Relaxed surfaces of InCu3Te4 (I-42m)

Miller indices refer to the conventional cell with roughly a = 6.0 Å, c = 12.0 Å. A slab's termination, or an adsorbate's site, needn't be the most stable one. Unless it was free, the lattice is the bulk crystal's, which may come from another functional.

A (102) slab (12 Cu, 4 In and 16 Te atoms), relaxed in RPBE:
32
Lattice="6.21 0 0 0 17.4067 0 0 0 21.1996" pbc="T T F"
Te 1.732 8.514 7.026
Te 1.428 17.079 7.015
Te 1.359 4.367 7.081
Te 1.85 12.94 7.475
Cu 2.8 10.643 7.844
In 2.677 2.027 7.883
Cu 2.794 6.323 7.874
Cu 2.901 15.207 7.922
Cu 0.189 17.283 9.307
Cu 0.103 4.16 9.36
In 0.155 8.52 9.387
Cu 0.207 12.874 9.415
Te 4.925 15.051 9.429
Te 4.635 6.214 9.613
Te 4.676 10.914 9.551
Te 4.84 1.99 9.704
Te 1.735 4.181 11.495
Te 1.571 12.663 11.649
Te 1.53 17.363 11.587
Cu 3.208 2.01 11.839
Te 1.82 8.526 11.771
Cu 3.313 10.703 11.785
In 3.26 15.057 11.813
Cu 3.294 6.294 11.892
In 5.782 4.143 13.317
Cu 6.006 8.371 13.277
Cu 5.899 17.254 13.325
Cu 5.905 12.934 13.355
Te 4.955 10.637 13.725
Te 4.464 1.803 14.118
Te 4.533 6.498 14.184
Te 4.837 15.063 14.174

A (102) slab with H added as an adsorbate (12 Cu, 1 H, 4 In and 16 Te atoms), relaxed in RPBE with the first 16 atoms held:
33
Lattice="6.21 0 0 0 17.4067 0 0 0 21.1996" pbc="T T F"
Te 1.359 4.367 5.831
Te 1.732 8.514 5.776
Te 1.428 17.079 5.765
Te 1.85 12.94 6.225
In 2.677 2.027 6.633
Cu 2.794 6.323 6.624
Cu 2.8 10.643 6.594
Cu 2.901 15.207 6.672
Cu 0.103 4.16 8.11
In 0.155 8.52 8.137
Cu 0.189 17.283 8.057
Cu 0.207 12.874 8.165
Te 4.925 15.051 8.179
Te 4.676 10.914 8.301
Te 4.635 6.214 8.363
Te 4.84 1.99 8.454
Te 1.703 4.208 10.251
Te 1.55 12.701 10.422
Te 1.481 17.366 10.357
Cu 3.155 2.013 10.548
Te 1.757 8.525 10.545
Cu 3.219 10.705 10.483
Cu 3.278 6.32 10.631
In 3.241 15.069 10.558
In 5.724 4.183 12.055
Cu 5.965 8.322 12.074
Cu 5.935 13.056 12.147
Cu 5.832 17.207 12.096
Te 4.909 10.682 12.461
Te 4.43 1.814 12.82
Te 4.447 6.509 12.965
Te 4.704 15.072 12.993
H 3.898 10.668 13.815

A (102) slab with H added as an adsorbate (12 Cu, 1 H, 4 In and 16 Te atoms), relaxed in RPBE with the first 16 atoms held:
33
Lattice="6.21 0 0 0 17.4067 0 0 0 21.1996" pbc="T T F"
Te 1.359 4.367 5.831
Te 1.732 8.514 5.776
Te 1.428 17.079 5.765
Te 1.85 12.94 6.225
In 2.677 2.027 6.633
Cu 2.794 6.323 6.624
Cu 2.8 10.643 6.594
Cu 2.901 15.207 6.672
Cu 0.103 4.16 8.11
In 0.155 8.52 8.137
Cu 0.189 17.283 8.057
Cu 0.207 12.874 8.165
Te 4.925 15.051 8.179
Te 4.676 10.914 8.301
Te 4.635 6.214 8.363
Te 4.84 1.99 8.454
Te 1.715 4.198 10.254
Te 1.483 17.382 10.339
Te 1.5 12.714 10.434
Te 1.844 8.542 10.497
Cu 3.269 10.78 10.543
In 3.208 15.064 10.542
Cu 3.173 2.023 10.565
Cu 3.293 6.327 10.624
Cu 6.07 8.136 11.984
In 5.737 4.119 12.057
Cu 5.84 13.154 12.099
Cu 5.853 17.113 12.065
H 5.958 9.867 12.182
Te 4.652 10.946 12.719
Te 4.449 1.733 12.814
Te 4.473 6.456 12.964
Te 4.566 15.12 13.039
